Relaxed structures from a DFT study of the reaction SiH2Cl2(g) → SiHCl2* + H* (dissociative adsorption) at the two atoms of one dimer (bare Ge and bare Ge) on clean Si(001)-2×1

They can include metastable forms and reference structures, such as a clean host or a free molecule. Learned potentials proposed many of the starting structures, and made any amorphous part.

A slab (Cl2Ge2H34Si111), relaxed in r2SCAN+rVV10 with the first 64 atoms held:
149
Lattice="15.3748 0 0 0 15.3748 0 0 0 27.5" pbc="T T F"
H 1.922 0.789 6
H 5.766 0.789 6
H 9.609 0.789 6
H 13.453 0.789 6
H 1.922 3.055 6
H 5.766 3.055 6
H 9.609 3.055 6
H 13.453 3.055 6
H 1.922 4.633 6
H 5.766 4.633 6
H 9.609 4.633 6
H 13.453 4.633 6
H 1.922 6.899 6
H 5.766 6.899 6
H 9.609 6.899 6
H 13.453 6.899 6
H 1.922 8.476 6
H 5.766 8.476 6
H 9.609 8.476 6
H 13.453 8.476 6
H 1.922 10.742 6
H 5.766 10.742 6
H 9.609 10.742 6
H 13.453 10.742 6
H 1.922 12.32 6
H 5.766 12.32 6
H 9.609 12.32 6
H 13.453 12.32 6
H 1.922 14.586 6
H 5.766 14.586 6
H 9.609 14.586 6
H 13.453 14.586 6
Si 1.922 1.922 6.968
Si 5.766 1.922 6.968
Si 9.609 1.922 6.968
Si 13.453 1.922 6.968
Si 1.922 5.766 6.968
Si 5.766 5.766 6.968
Si 9.609 5.766 6.968
Si 13.453 5.766 6.968
Si 1.922 9.609 6.968
Si 5.766 9.609 6.968
Si 9.609 9.609 6.968
Si 13.453 9.609 6.968
Si 1.922 13.453 6.968
Si 5.766 13.453 6.968
Si 9.609 13.453 6.968
Si 13.453 13.453 6.968
Si 0 1.922 8.327
Si 3.844 1.922 8.327
Si 7.687 1.922 8.327
Si 11.531 1.922 8.327
Si 0 5.766 8.327
Si 3.844 5.766 8.327
Si 7.687 5.766 8.327
Si 11.531 5.766 8.327
Si 0 9.609 8.327
Si 3.844 9.609 8.327
Si 7.687 9.609 8.327
Si 11.531 9.609 8.327
Si 0 13.453 8.327
Si 3.844 13.453 8.327
Si 7.687 13.453 8.327
Si 11.531 13.453 8.327
Si 3.908 0 9.682
Si 7.672 -0.001 9.685
Si 11.597 0 9.681
Si 15.36 0 9.684
Si 3.858 3.842 9.683
Si 7.629 3.845 9.687
Si 11.546 3.844 9.688
Si 15.311 3.843 9.681
Si 3.907 7.687 9.68
Si 7.671 7.687 9.684
Si 11.594 7.687 9.683
Si 15.356 7.687 9.685
Si 3.858 11.533 9.682
Si 7.629 11.53 9.686
Si 11.546 11.531 9.686
Si 15.309 11.532 9.679
Si 1.954 0.002 10.941
Si 1.89 3.845 10.942
Si 1.952 7.687 10.938
Si 9.638 7.685 10.94
Si 1.888 11.534 10.937
Si 9.642 15.371 10.938
Si 9.582 3.85 10.957
Si 9.583 11.523 10.954
Si 5.794 0 11.141
Si 13.484 0 11.14
Si 5.734 3.838 11.137
Si 13.426 3.843 11.139
Si 5.792 7.687 11.138
Si 13.48 7.687 11.143
Si 5.734 11.538 11.135
Si 13.425 11.532 11.137
Si 1.921 1.923 12.269
Si 9.614 1.916 12.269
Si 1.921 5.768 12.27
Si 9.614 5.776 12.283
Si 1.916 9.611 12.261
Si 9.616 9.597 12.276
Si 1.92 13.454 12.267
Si 9.611 13.452 12.272
Si 13.453 1.922 12.547
Si 5.756 5.76 12.54
Si 13.447 5.761 12.549
Si 5.755 9.616 12.534
Si 13.445 9.613 12.545
Si 13.451 13.452 12.547
Si 5.764 1.919 12.551
Si 5.764 13.456 12.553
Si 3.736 1.817 13.806
Si 11.431 1.808 13.804
Si 0.104 2.032 13.803
Si 7.795 2.012 13.8
Si 7.783 5.628 13.773
Si 0.103 5.658 13.803
Si 3.739 5.877 13.805
Si 11.433 5.879 13.82
Si 3.733 9.513 13.791
Si 11.431 9.497 13.818
Si 0.1 9.718 13.796
Si 7.786 9.74 13.761
Si 0.102 13.344 13.8
Si 7.792 13.351 13.806
Si 3.734 13.567 13.806
Si 11.428 13.562 13.808
Si 0.978 0 14.537
Si 2.855 3.849 14.538
Si 10.543 3.843 14.503
Si 0.982 7.69 14.535
Si 2.844 11.538 14.531
Si 10.543 11.528 14.516
Si 8.693 15.37 14.542
Ge 8.574 7.685 14.689
Si 8.329 3.834 15.23
Si 8.317 11.525 15.239
Si 3.2 0.004 15.263
Si 10.918 -0.001 15.27
Si 0.631 3.845 15.264
Si 3.212 7.7 15.251
Si 0.621 11.53 15.261
Ge 10.999 7.688 15.457
H 7.472 7.774 16.377
Cl 5.821 5.77 17.582
Si 6.78 7.551 17.705
H 5.827 8.641 17.96
Cl 8.239 7.515 19.108

A slab (Cl2Ge2H34Si111), relaxed in r2SCAN+rVV10 with the first 64 atoms held:
149
Lattice="15.3748 0 0 0 15.3748 0 0 0 27.5" pbc="T T F"
H 1.922 0.789 6
H 5.766 0.789 6
H 9.609 0.789 6
H 13.453 0.789 6
H 1.922 3.055 6
H 5.766 3.055 6
H 9.609 3.055 6
H 13.453 3.055 6
H 1.922 4.633 6
H 5.766 4.633 6
H 9.609 4.633 6
H 13.453 4.633 6
H 1.922 6.899 6
H 5.766 6.899 6
H 9.609 6.899 6
H 13.453 6.899 6
H 1.922 8.476 6
H 5.766 8.476 6
H 9.609 8.476 6
H 13.453 8.476 6
H 1.922 10.742 6
H 5.766 10.742 6
H 9.609 10.742 6
H 13.453 10.742 6
H 1.922 12.32 6
H 5.766 12.32 6
H 9.609 12.32 6
H 13.453 12.32 6
H 1.922 14.586 6
H 5.766 14.586 6
H 9.609 14.586 6
H 13.453 14.586 6
Si 1.922 1.922 6.968
Si 5.766 1.922 6.968
Si 9.609 1.922 6.968
Si 13.453 1.922 6.968
Si 1.922 5.766 6.968
Si 5.766 5.766 6.968
Si 9.609 5.766 6.968
Si 13.453 5.766 6.968
Si 1.922 9.609 6.968
Si 5.766 9.609 6.968
Si 9.609 9.609 6.968
Si 13.453 9.609 6.968
Si 1.922 13.453 6.968
Si 5.766 13.453 6.968
Si 9.609 13.453 6.968
Si 13.453 13.453 6.968
Si 0 1.922 8.327
Si 3.844 1.922 8.327
Si 7.687 1.922 8.327
Si 11.531 1.922 8.327
Si 0 5.766 8.327
Si 3.844 5.766 8.327
Si 7.687 5.766 8.327
Si 11.531 5.766 8.327
Si 0 9.609 8.327
Si 3.844 9.609 8.327
Si 7.687 9.609 8.327
Si 11.531 9.609 8.327
Si 0 13.453 8.327
Si 3.844 13.453 8.327
Si 7.687 13.453 8.327
Si 11.531 13.453 8.327
Si 3.909 0 9.682
Si 7.671 0 9.685
Si 11.598 0 9.68
Si 15.361 0 9.684
Si 3.86 3.842 9.683
Si 7.628 3.845 9.688
Si 11.543 3.844 9.687
Si 15.311 3.842 9.678
Si 3.907 7.687 9.682
Si 7.669 7.687 9.686
Si 11.593 7.687 9.683
Si 15.357 7.687 9.685
Si 3.86 11.533 9.683
Si 7.628 11.53 9.688
Si 11.544 11.531 9.686
Si 15.311 11.533 9.678
Si 1.955 0 10.942
Si 9.643 0 10.936
Si 1.89 3.841 10.936
Si 1.952 7.688 10.94
Si 9.637 7.687 10.943
Si 1.891 11.533 10.936
Si 9.58 3.853 10.958
Si 9.582 11.523 10.957
Si 5.794 0 11.143
Si 13.485 0.001 11.138
Si 5.734 3.839 11.14
Si 13.425 3.84 11.132
Si 5.792 7.687 11.143
Si 13.48 7.687 11.14
Si 5.735 11.535 11.14
Si 13.426 11.535 11.132
Si 1.921 1.923 12.268
Si 9.613 1.919 12.27
Si 1.918 5.762 12.263
Si 9.611 5.779 12.287
Si 1.919 9.612 12.264
Si 9.614 9.597 12.284
Si 1.922 13.451 12.267
Si 9.615 13.457 12.269
Si 13.454 1.922 12.544
Si 5.755 5.76 12.546
Si 13.447 5.757 12.538
Si 5.755 9.614 12.546
Si 13.448 9.618 12.536
Si 13.455 13.453 12.544
Si 5.764 1.919 12.554
Si 5.764 13.455 12.555
Si 3.734 1.814 13.808
Si 11.432 1.81 13.802
Si 0.103 2.033 13.801
Si 7.796 2.016 13.804
Si 0.098 5.645 13.789
Si 7.781 5.633 13.787
Si 3.73 5.867 13.801
Si 11.439 5.876 13.813
Si 3.731 9.506 13.803
Si 11.441 9.502 13.81
Si 0.098 9.728 13.789
Si 7.785 9.74 13.781
Si 0.105 13.341 13.8
Si 7.797 13.356 13.804
Si 3.733 13.559 13.807
Si 11.434 13.569 13.802
Si 0.978 -0.001 14.533
Si 8.697 -0.001 14.541
Si 2.843 3.842 14.539
Si 10.549 3.845 14.509
Si 0.96 7.686 14.509
Si 2.842 11.532 14.539
Si 10.556 11.533 14.507
Ge 8.594 7.687 14.691
Si 8.332 3.835 15.241
Si 3.174 7.686 15.235
Si 8.338 11.536 15.237
Si 3.199 -0.001 15.262
Si 10.922 0.002 15.271
Si 0.617 3.845 15.269
Si 0.615 11.529 15.27
Ge 11.018 7.69 15.44
H 7.816 7.741 16.559
Cl 5.709 9.421 17.512
Cl 5.764 6.055 17.605
Si 6.851 7.76 17.72
H 7.596 7.809 18.987

A slab (Cl2Ge2H34Si111), relaxed in r2SCAN+rVV10 with the first 64 atoms held:
149
Lattice="15.3748 0 0 0 15.3748 0 0 0 27.5" pbc="T T F"
H 1.922 0.789 6
H 5.766 0.789 6
H 9.609 0.789 6
H 13.453 0.789 6
H 1.922 3.055 6
H 5.766 3.055 6
H 9.609 3.055 6
H 13.453 3.055 6
H 1.922 4.633 6
H 5.766 4.633 6
H 9.609 4.633 6
H 13.453 4.633 6
H 1.922 6.899 6
H 5.766 6.899 6
H 9.609 6.899 6
H 13.453 6.899 6
H 1.922 8.476 6
H 5.766 8.476 6
H 9.609 8.476 6
H 13.453 8.476 6
H 1.922 10.742 6
H 5.766 10.742 6
H 9.609 10.742 6
H 13.453 10.742 6
H 1.922 12.32 6
H 5.766 12.32 6
H 9.609 12.32 6
H 13.453 12.32 6
H 1.922 14.586 6
H 5.766 14.586 6
H 9.609 14.586 6
H 13.453 14.586 6
Si 1.922 1.922 6.968
Si 5.766 1.922 6.968
Si 9.609 1.922 6.968
Si 13.453 1.922 6.968
Si 1.922 5.766 6.968
Si 5.766 5.766 6.968
Si 9.609 5.766 6.968
Si 13.453 5.766 6.968
Si 1.922 9.609 6.968
Si 5.766 9.609 6.968
Si 9.609 9.609 6.968
Si 13.453 9.609 6.968
Si 1.922 13.453 6.968
Si 5.766 13.453 6.968
Si 9.609 13.453 6.968
Si 13.453 13.453 6.968
Si 0 1.922 8.327
Si 3.844 1.922 8.327
Si 7.687 1.922 8.327
Si 11.531 1.922 8.327
Si 0 5.766 8.327
Si 3.844 5.766 8.327
Si 7.687 5.766 8.327
Si 11.531 5.766 8.327
Si 0 9.609 8.327
Si 3.844 9.609 8.327
Si 7.687 9.609 8.327
Si 11.531 9.609 8.327
Si 0 13.453 8.327
Si 3.844 13.453 8.327
Si 7.687 13.453 8.327
Si 11.531 13.453 8.327
Si 3.908 0 9.682
Si 7.671 0 9.686
Si 11.594 -0.001 9.681
Si 15.358 0 9.684
Si 3.859 3.842 9.684
Si 7.628 3.845 9.688
Si 11.543 3.844 9.687
Si 15.311 3.842 9.679
Si 3.908 7.687 9.681
Si 7.671 7.688 9.686
Si 11.594 7.687 9.682
Si 15.357 7.688 9.685
Si 3.859 11.533 9.683
Si 7.629 11.529 9.687
Si 11.548 11.532 9.684
Si 15.312 11.532 9.679
Si 1.953 0 10.939
Si 9.64 0.001 10.942
Si 1.889 3.843 10.939
Si 1.953 7.687 10.939
Si 9.639 7.687 10.941
Si 1.891 11.531 10.939
Si 9.58 3.854 10.959
Si 9.586 11.525 10.95
Si 5.792 0.002 11.142
Si 13.481 -0.001 11.139
Si 5.735 3.84 11.141
Si 13.426 3.841 11.134
Si 5.792 7.685 11.141
Si 13.48 7.688 11.14
Si 5.734 11.535 11.137
Si 13.428 11.532 11.135
Si 1.917 1.921 12.266
Si 9.61 1.921 12.274
Si 1.919 5.765 12.265
Si 9.609 5.78 12.287
Si 1.921 9.609 12.266
Si 9.619 9.602 12.275
Si 1.919 13.453 12.266
Si 9.609 13.453 12.27
Si 13.45 1.921 12.544
Si 5.758 5.76 12.548
Si 13.448 5.759 12.54
Si 5.757 9.614 12.54
Si 13.45 9.615 12.541
Si 5.759 13.456 12.55
Si 13.451 13.452 12.545
Si 5.763 1.921 12.555
Si 3.73 1.813 13.804
Si 11.429 1.81 13.806
Si 0.099 2.028 13.799
Si 7.793 2.023 13.81
Si 7.787 5.636 13.787
Si 0.099 5.656 13.796
Si 3.731 5.87 13.802
Si 11.437 5.873 13.81
Si 3.736 9.503 13.803
Si 11.44 9.498 13.814
Si 0.102 9.716 13.796
Si 7.793 9.736 13.759
Si 0.102 13.342 13.8
Si 7.788 13.357 13.801
Si 3.731 13.562 13.805
Si 11.428 13.561 13.804
Si 8.688 0.001 14.54
Si 2.842 3.842 14.536
Si 10.549 3.845 14.518
Si 0.982 7.685 14.532
Si 2.846 11.531 14.534
Si 10.547 11.527 14.512
Si 0.978 15.373 14.536
Ge 8.58 7.693 14.716
Si 8.33 3.842 15.248
Si 8.315 11.53 15.23
Si 3.201 0.001 15.262
Si 0.616 3.843 15.258
Si 3.208 7.687 15.258
Si 0.622 11.527 15.26
Si 10.912 15.372 15.266
Ge 11.018 7.681 15.44
Cl 7.229 7.851 17.1
H 9.544 9.514 17.539
Si 8.308 9.207 18.271
H 7.414 10.345 18.524
Cl 8.759 8.277 20.022
